Relaxed crystal structures

ScCoBi7 (P63/mmc), relaxed in r2SCAN+rVV10:
{"group": "P6_3/mmc", "cell": {"a": 4.838, "c": 26.959}, "sites": [["Sc", "2b", 0, 0, 0.25], ["Co", "2c", "1/3", "2/3", 0.25], ["Bi", "2d", "1/3", "2/3", 0.75], ["Bi", "4e", 0, 0, 0.1035], ["Bi", "4f", "1/3", "2/3", 0.155], ["Bi", "4f", "1/3", "2/3", 0.5274]]}

ScCoBi7 (R3m), relaxed in r2SCAN+rVV10:
{"group": "R3m", "cell": {"a": 4.56, "c": 44.116}, "sites": [["Sc", "3a", 0, 0, 0.3696], ["Co", "3a", 0, 0, 0.0579], ["Bi", "3a", 0, 0, -0.0028], ["Bi", "3a", 0, 0, 0.7378], ["Bi", "3a", 0, 0, 0.1215], ["Bi", "3a", 0, 0, 0.4931], ["Bi", "3a", 0, 0, 0.8719], ["Bi", "3a", 0, 0, 0.2455], ["Bi", "3a", 0, 0, 0.6233]]}

ScCoBi7 (P3), relaxed in r2SCAN+rVV10:
{"group": "P3", "cell": {"a": 4.394, "c": 99.803}, "sites": [["Co", "3d", 0.3342, 0.009, 0], ["Co", "3d", 0.6607, -0.004, 0.019], ["Bi", "1a", 0, 0, 0.0412], ["Sc", "1b", "1/3", "2/3", 0.0561], ["Bi", "1c", "2/3", "1/3", 0.0738], ["Sc", "1b", "1/3", "2/3", 0.0907], ["Bi", "1a", 0, 0, 0.1079], ["Sc", "1b", "1/3", "2/3", 0.1251], ["Bi", "1c", "2/3", "1/3", 0.1422], ["Sc", "1b", "1/3", "2/3", 0.1594], ["Bi", "1a", 0, 0, 0.1765], ["Sc", "1b", "1/3", "2/3", 0.1937], ["Bi", "1c", "2/3", "1/3", 0.2109], ["Sc", "1b", "1/3", "2/3", 0.2285], ["Bi", "1a", 0, 0, 0.2448], ["Bi", "1c", "2/3", "1/3", 0.2672], ["Bi", "1b", "1/3", "2/3", 0.2852], ["Bi", "1a", 0, 0, 0.3088], ["Bi", "1c", "2/3", "1/3", 0.3261], ["Bi", "1b", "1/3", "2/3", 0.3506], ["Bi", "1a", 0, 0, 0.3676], ["Bi", "1c", "2/3", "1/3", 0.3925], ["Bi", "1b", "1/3", "2/3", 0.4093], ["Bi", "1a", 0, 0, 0.4345], ["Bi", "1c", "2/3", "1/3", 0.4512], ["Bi", "1b", "1/3", "2/3", 0.4764], ["Bi", "1a", 0, 0, 0.4932], ["Bi", "1c", "2/3", "1/3", 0.5184], ["Bi", "1b", "1/3", "2/3", 0.5351], ["Bi", "1a", 0, 0, 0.5604], ["Bi", "1c", "2/3", "1/3", 0.5771], ["Bi", "1b", "1/3", "2/3", 0.6023], ["Bi", "1a", 0, 0, 0.619], ["Bi", "1c", "2/3", "1/3", 0.6442], ["Bi", "1b", "1/3", "2/3", 0.6609], ["Bi", "1a", 0, 0, 0.6862], ["Bi", "1c", "2/3", "1/3", 0.7029], ["Bi", "1b", "1/3", "2/3", 0.7281], ["Bi", "1a", 0, 0, 0.7448], ["Bi", "1c", "2/3", "1/3", 0.77], ["Bi", "1b", "1/3", "2/3", 0.7867], ["Bi", "1a", 0, 0, 0.8119], ["Bi", "1c", "2/3", "1/3", 0.8287], ["Bi", "1b", "1/3", "2/3", 0.8538], ["Bi", "1a", 0, 0, 0.8706], ["Bi", "1c", "2/3", "1/3", 0.8957], ["Bi", "1b", "1/3", "2/3", 0.9126], ["Bi", "1a", 0, 0, 0.9372], ["Bi", "1c", "2/3", "1/3", 0.9545], ["Bi", "1b", "1/3", "2/3", 0.9781]]}

ScCoBi7 (P3m1), relaxed in r2SCAN+rVV10:
{"group": "P3m1", "cell": {"a": 4.465, "c": 126.341}, "sites": [["Sc", "1c", "2/3", "1/3", 0.0138], ["Sc", "1a", 0, 0, 0.0421], ["Sc", "1b", "1/3", "2/3", 0.0693], ["Sc", "1c", "2/3", "1/3", 0.0988], ["Sc", "1a", 0, 0, 0.1256], ["Sc", "1b", "1/3", "2/3", 0.1543], ["Sc", "1c", "2/3", "1/3", 0.1829], ["Sc", "1a", 0, 0, 0.2093], ["Co", "1a", 0, 0, 0.0199], ["Co", "1b", "1/3", "2/3", 0.049], ["Co", "1c", "2/3", "1/3", 0.077], ["Co", "1a", 0, 0, 0.1054], ["Co", "1b", "1/3", "2/3", 0.1332], ["Co", "1c", "2/3", "1/3", 0.1613], ["Co", "1a", 0, 0, 0.1897], ["Co", "1b", "1/3", "2/3", 0.2179], ["Bi", "1a", 0, 0, -0.0003], ["Bi", "1b", "1/3", "2/3", 0.028], ["Bi", "1c", "2/3", "1/3", 0.0554], ["Bi", "1a", 0, 0, 0.0841], ["Bi", "1b", "1/3", "2/3", 0.1118], ["Bi", "1c", "2/3", "1/3", 0.1399], ["Bi", "1a", 0, 0, 0.1685], ["Bi", "1b", "1/3", "2/3", 0.1959], ["Bi", "1c", "2/3", "1/3", 0.2222], ["Bi", "1b", "1/3", "2/3", 0.2388], ["Bi", "1c", "2/3", "1/3", 0.2572], ["Bi", "1a", 0, 0, 0.2707], ["Bi", "1b", "1/3", "2/3", 0.2895], ["Bi", "1c", "2/3", "1/3", 0.3027], ["Bi", "1a", 0, 0, 0.3218], ["Bi", "1b", "1/3", "2/3", 0.3349], ["Bi", "1c", "2/3", "1/3", 0.3542], ["Bi", "1a", 0, 0, 0.3672], ["Bi", "1b", "1/3", "2/3", 0.3865], ["Bi", "1c", "2/3", "1/3", 0.3995], ["Bi", "1a", 0, 0, 0.4188], ["Bi", "1b", "1/3", "2/3", 0.4318], ["Bi", "1c", "2/3", "1/3", 0.4511], ["Bi", "1a", 0, 0, 0.4641], ["Bi", "1b", "1/3", "2/3", 0.4834], ["Bi", "1c", "2/3", "1/3", 0.4964], ["Bi", "1a", 0, 0, 0.5157], ["Bi", "1b", "1/3", "2/3", 0.5287], ["Bi", "1c", "2/3", "1/3", 0.548], ["Bi", "1a", 0, 0, 0.561], ["Bi", "1b", "1/3", "2/3", 0.5803], ["Bi", "1c", "2/3", "1/3", 0.5933], ["Bi", "1a", 0, 0, 0.6126], ["Bi", "1b", "1/3", "2/3", 0.6256], ["Bi", "1c", "2/3", "1/3", 0.6449], ["Bi", "1a", 0, 0, 0.6579], ["Bi", "1b", "1/3", "2/3", 0.6773], ["Bi", "1c", "2/3", "1/3", 0.6902], ["Bi", "1a", 0, 0, 0.7096], ["Bi", "1b", "1/3", "2/3", 0.7225], ["Bi", "1c", "2/3", "1/3", 0.7419], ["Bi", "1a", 0, 0, 0.7548], ["Bi", "1b", "1/3", "2/3", 0.7742], ["Bi", "1c", "2/3", "1/3", 0.7871], ["Bi", "1a", 0, 0, 0.8065], ["Bi", "1b", "1/3", "2/3", 0.8195], ["Bi", "1c", "2/3", "1/3", 0.8388], ["Bi", "1a", 0, 0, 0.8518], ["Bi", "1b", "1/3", "2/3", 0.8712], ["Bi", "1c", "2/3", "1/3", 0.8841], ["Bi", "1a", 0, 0, 0.9035], ["Bi", "1b", "1/3", "2/3", 0.9165], ["Bi", "1c", "2/3", "1/3", 0.9357], ["Bi", "1a", 0, 0, 0.9489], ["Bi", "1b", "1/3", "2/3", 0.9679], ["Bi", "1c", "2/3", "1/3", 0.9813]]}

ScCoBi7 (C2/m), relaxed in r2SCAN+rVV10:
{"group": "C2/m", "cell": {"a": 54.871, "b": 4.46, "c": 4.51, "beta": 99.84}, "sites": [["Sc", "4i", 0.2208, 0, 0.1887], ["Co", "4i", 0.25, 0, 0.7506], ["Bi", "4i", 0.0353, 0, 0.6151], ["Bi", "4i", 0.0912, 0, 0.7497], ["Bi", "4i", 0.1636, 0, 1.003], ["Bi", "4i", 0.28, 0, 0.3117], ["Bi", "4i", 0.3474, 0, 0.5613], ["Bi", "4i", 0.403, 0, 0.7066], ["Bi", "4i", 0.4722, 0, -0.067]]}
